Crystal record: Fr2RhF5 (P4/mmm)

The starting structure is a guess, made by putting other elements into another crystal's structure, with its cell estimated from like compounds, by learned potentials and a fit to DFT's volumes.

r2SCAN: meta-GGA DFT (our DFT code), gave the structure
HSE06: hybrid DFT (VASP), at the r2SCAN geometry
PBEsol: plane-wave DFT (our DFT code), relaxed for itself

Computing times, on virtual CPUs of a shared Intel Xeon server
Method | k-points | One run
r2SCAN (our DFT code) | 6×6×9 | 3.1 min on 1 CPU
PBEsol (our DFT code) | 6×6×9 | 2.5 min on 1 CPU
r2SCAN-L (VASP) | 6×6×9 | not given
r2SCAN+D3(BJ) (our DFT code) | 6×6×9 | 2.2 min on 1 CPU
HSE06 (VASP) | 3×3×5 | not given
One run is the wall time to compute the 8-atom cell from scratch, at fixed geometry with those k-points, plus any analysis of its bands, orbitals and charges, which differs between methods.

The spins were started parallel, and another order may lie lower.

The crystal is tetragonal (P4/mmm). Its primitive cell in JSON:
{"lattice_angstrom": [[-6.7534, 0.0, 0.0], [0.0, -6.7534, 0.0], [0.0, 0.0, 4.0628]], "species": ["F", "F", "F", "F", "F", "Rh", "Fr", "Fr"], "fractional": [[0.0, 0.0, 0.5], [0.2073, 0.2073, 0.0], [0.7927, 0.7927, 0.0], [0.7927, 0.2073, 0.0], [0.2073, 0.7927, 0.0], [0.0, 0.0, 0.0], [0.0, 0.5, 0.5], [0.5, 0.0, 0.5]]}

Method | Band gap (eV) | Formation energy (eV/atom) | Spin moment per atom (μB) | Volume per atom (Å³)
r2SCAN | 0.68 | −2.444 | 0.00 | 23.16
HSE06 | 2.48 | n/a | 0.00 | n/a
PBEsol | 0.00 | −2.172 | 0.02 | 22.57

In r2SCAN the valence edge is mainly Rh d and F p; the conduction edge is mainly Rh d. The hybrid HISS in our DFT code has no result, as its electronic state failed the program's own checks. The hybrid HSE06 in our DFT code has no result, as its electronic state failed the program's own checks.

At 0 K, r2SCAN finds no imaginary vibration at the zone centre, though PBEsol finds it unstable, with imaginary vibration at the zone centre (down to 105i cm⁻¹).